Relaxed crystal structures

AsTeF (P4/nmm), relaxed in r2SCAN+rVV10:
{"group": "P4/nmm", "origin": 2, "cell": {"a": 5.653, "c": 4.528}, "sites": [["As", "2c", 0.25, 0.25, 0.0857], ["Te", "2a", 0.75, 0.25, 0], ["F", "2c", 0.25, 0.25, 0.4773]]}

AsTeF (Cmc21), relaxed in r2SCAN+rVV10:
{"group": "Cmc2_1", "cell": {"a": 5.67, "b": 11.568, "c": 4.165}, "sites": [["As", "4a", 0, 0.178, 0], ["Te", "4a", 0, 0.3562, 0.3857], ["F", "4a", 0, 0.0728, 0.319]]}

AsTeF (P21), relaxed in r2SCAN+rVV10:
{"group": "P2_1", "cell": {"a": 6.987, "b": 4.042, "c": 14.899, "beta": 100.29}, "sites": [["Te", "2a", 0.7516, 0.005, 0.0047], ["As", "2a", 0.4738, -0.0081, 0.1173], ["As", "2a", 0.9628, 0.4907, 0.1411], ["Te", "2a", 0.1731, 0.0057, 0.2418], ["Te", "2a", 0.6662, 0.5, 0.2336], ["As", "2a", 0.2414, 0.2693, 0.476], ["F", "2a", 0.0423, 0.5208, 0.4313], ["F", "2a", 0.4066, 0.5191, 0.4305], ["F", "2a", 0.2821, 0.4885, 0.5779]]}

AsTeF (P2), relaxed in r2SCAN+rVV10:
{"group": "P2", "cell": {"a": 7.054, "b": 4.045, "c": 57.329, "beta": 89.53}, "sites": [["Te", "2e", 0.4726, 0.005, 0.2612], ["As", "2e", 0.1532, 1.003, 0.29], ["As", "2e", 0.6342, 0.4938, 0.2965], ["Te", "2e", 0.8019, 0.005, 0.322], ["Te", "2e", 0.3002, 0.4986, 0.3196], ["Te", "2e", 0.9753, 0.5013, 0.2594], ["As", "2e", 0.2993, 0.4948, 0.2306], ["As", "2e", 0.8179, 1.0039, 0.2247], ["Te", "2e", 0.644, 0.503, 0.1992], ["Te", "2e", 0.148, 0.0033, 0.2005], ["Te", "2e", 0.1607, 0.0049, 0.0872], ["As", "2e", 0.8357, 1.0027, 0.1165], ["As", "2e", 0.3226, 0.504, 0.1218], ["Te", "2e", 0.4925, 0.0045, 0.1475], ["Te", "2e", 0.9893, 0.5052, 0.1462], ["Te", "2e", 0.663, 0.5051, 0.0862], ["As", "2e", 0.9919, 0.5037, 0.0567], ["As", "2e", 0.5029, 1.0031, 0.0518], ["Te", "2e", 0.33, 0.5048, 0.0261], ["Te", "2e", 0.835, 0.005, 0.027], ["As", "2e", 0.7609, 0.2713, 0.3835], ["F", "2e", 0.584, 0.5213, 0.3714], ["F", "2e", 0.9418, 0.5204, 0.3717], ["F", "2e", 0.7583, 0.4907, 0.4097], ["As", "2e", 0.2593, 0.7678, 0.3924], ["F", "2e", 0.438, 0.0192, 0.4038], ["F", "2e", 0.0801, 0.0153, 0.4044], ["F", "2e", 0.2569, 0.9844, 0.3663], ["As", "2e", 0.752, 0.7886, 0.4597], ["F", "2e", 0.5753, 0.0393, 0.4479], ["F", "2e", 0.9298, 0.0403, 0.4479], ["F", "2e", 0.75, 1.0018, 0.4861], ["As", "2e", 0.2517, 0.2865, 0.466], ["F", "2e", 0.4284, 0.5357, 0.478], ["F", "2e", 0.0737, 0.5366, 0.478], ["F", "2e", 0.254, 0.5046, 0.4398]]}

As2Te3 (P21/m), no spin, relaxed in r2SCAN+rVV10:
{"group": "P2_1/m", "cell": {"a": 7.028, "b": 4.049, "c": 10.261, "beta": 102.72}, "sites": [["As", "2e", 0.1312, 0.25, 0.1719], ["As", "2e", 0.3466, 0.25, 0.7998], ["Te", "2e", 0.5277, 0.25, 0.3479], ["Te", "2e", 0.7518, 0.25, 0.0029], ["Te", "2e", 0.9705, 0.25, 0.6581]]}

AsTeF (P21), relaxed in r2SCAN+rVV10:
{"group": "P2_1", "cell": {"a": 7.067, "b": 3.977, "c": 15.84, "beta": 94.17}, "sites": [["As", "2a", 0.0739, 0, 0.0962], ["As", "2a", 0.248, 0.2737, 0.4878], ["As", "2a", 0.2499, 0.502, 0.2881], ["Te", "2a", 0.0787, 0.0006, 0.7933], ["Te", "2a", 0.2566, 0.5, 0.004], ["Te", "2a", 0.4284, 0.002, 0.2125], ["F", "2a", 0.0645, 0.0194, 0.4411], ["F", "2a", 0.2607, 0.0471, 0.5817], ["F", "2a", 0.4213, 0.019, 0.4448]]}

AsTeF (P-1), relaxed in r2SCAN+rVV10:
{"group": "P-1", "cell": {"a": 9.93, "b": 4.031, "c": 43.013, "alpha": 92.9, "beta": 85.62, "gamma": 90.16}, "sites": [["Te", "2i", 0.2805, 0.0077, 0.0119], ["Te", "2i", 0.271, 0.5527, 0.0947], ["Te", "2i", -0.0543, 0.0709, 0.1265], ["As", "2i", 0.4128, 0.5241, 0.0401], ["As", "2i", 0.0937, 0.0392, 0.0695], ["Te", "2i", 0.6029, 0.5871, 0.1583], ["Te", "2i", 0.6119, 0.042, 0.0754], ["Te", "2i", 0.9375, 0.5238, 0.0436], ["As", "2i", 0.4707, 0.0708, 0.1301], ["As", "2i", 0.7897, 0.5556, 0.1006], ["Te", "2i", 0.1642, 0.6037, 0.1824], ["Te", "2i", 0.1537, 0.1485, 0.2649], ["Te", "2i", -0.1689, 0.6674, 0.2972], ["As", "2i", 0.2966, 0.1207, 0.2107], ["As", "2i", -0.0207, 0.6364, 0.24], ["Te", "2i", 0.4885, 0.1844, 0.3277], ["Te", "2i", 0.4978, 0.6374, 0.2457], ["Te", "2i", 0.8228, 0.1199, 0.2138], ["As", "2i", 0.3569, 0.6694, 0.3003], ["As", "2i", 0.6772, 0.1542, 0.2706], ["As", "2i", 0.38, 0.9465, 0.4015], ["F", "2i", 0.2683, 0.6815, 0.3826], ["F", "2i", 0.5225, 0.7279, 0.3863], ["F", "2i", 0.3734, 0.7135, 0.4349], ["As", "2i", -0.0015, 0.4535, 0.3725], ["F", "2i", 0.0592, 0.2213, 0.4019], ["F", "2i", 0.8532, 0.2174, 0.3711], ["F", "2i", 0.0892, 0.2155, 0.3432], ["As", "2i", 0.9552, 1.0047, 0.4585], ["F", "2i", 0.859, 0.75, 0.4339], ["F", "2i", 0.0996, 0.7692, 0.4495], ["F", "2i", 0.9044, 0.7771, 0.491], ["As", "2i", 0.594, 0.494, 0.4614], ["F", "2i", 0.7075, 0.2486, 0.4793], ["F", "2i", 0.4552, 0.2802, 0.4781], ["F", "2i", 0.6033, 0.2302, 0.4279]]}

As2Te3 (P21/c), no spin, relaxed in r2SCAN+rVV10:
{"group": "P2_1/n", "cell": {"a": 13.087, "b": 10.626, "c": 4.437, "beta": 90.55}, "sites": [["As", "4e", 0.2647, 0.2025, 0.9384], ["As", "4e", 0.4902, 0.332, 0.4161], ["Te", "4e", 0.4048, 0.1188, 0.5606], ["Te", "4e", 0.3468, 0.4219, 0.0485], ["Te", "4e", 0.1211, 0.2999, 0.5743]]}

AsTeF (P21), relaxed in r2SCAN+rVV10:
{"group": "P2_1", "cell": {"a": 10.471, "b": 4.012, "c": 11.581, "beta": 63.37}, "sites": [["Te", "2a", 0.0432, 0, 0.2808], ["Te", "2a", 0.7842, -0.0003, 0.0658], ["Te", "2a", 0.4159, 0.4969, 0.1704], ["As", "2a", 0.9826, 0.4999, 0.1537], ["As", "2a", 0.3282, -0.0047, 0.0492], ["As", "2a", 0.6655, 0.2304, 0.5039], ["F", "2a", 0.6937, 0.4506, 0.3646], ["F", "2a", 0.5128, 0.4696, 0.5959], ["F", "2a", 0.7762, 0.4934, 0.5384]]}

AsTeF (P-1), relaxed in r2SCAN+rVV10:
{"group": "P-1", "cell": {"a": 4.032, "b": 7.07, "c": 29.329, "alpha": 86.04, "beta": 87.12, "gamma": 89.76}, "sites": [["As", "2i", 0.1815, 0.2254, 0.0846], ["As", "2i", 0.1609, 0.5229, 0.7498], ["As", "2i", 0.2072, 0.8929, 0.6237], ["As", "2i", 0.2561, 0.2481, 0.486], ["As", "2i", 0.3238, 0.984, 0.2687], ["As", "2i", 0.3046, 0.2683, 0.9361], ["Te", "2i", 0.1368, 0.8345, 0.7942], ["Te", "2i", 0.1813, 0.199, 0.6748], ["Te", "2i", 0.2297, 0.5637, 0.5621], ["Te", "2i", 0.2736, 0.9317, 0.4391], ["Te", "2i", 0.3104, 0.3039, 0.3248], ["Te", "2i", 0.3506, 0.6756, 0.2058], ["F", "2i", 0.038, 0.442, 0.9569], ["F", "2i", 0.0414, 0.0833, 0.9573], ["F", "2i", 0.1228, 0.2817, 0.8835], ["F", "2i", 0.4082, 0.2402, 0.032], ["F", "2i", 0.4286, 0.0385, 0.1062], ["F", "2i", 0.4309, 0.3963, 0.1065]]}
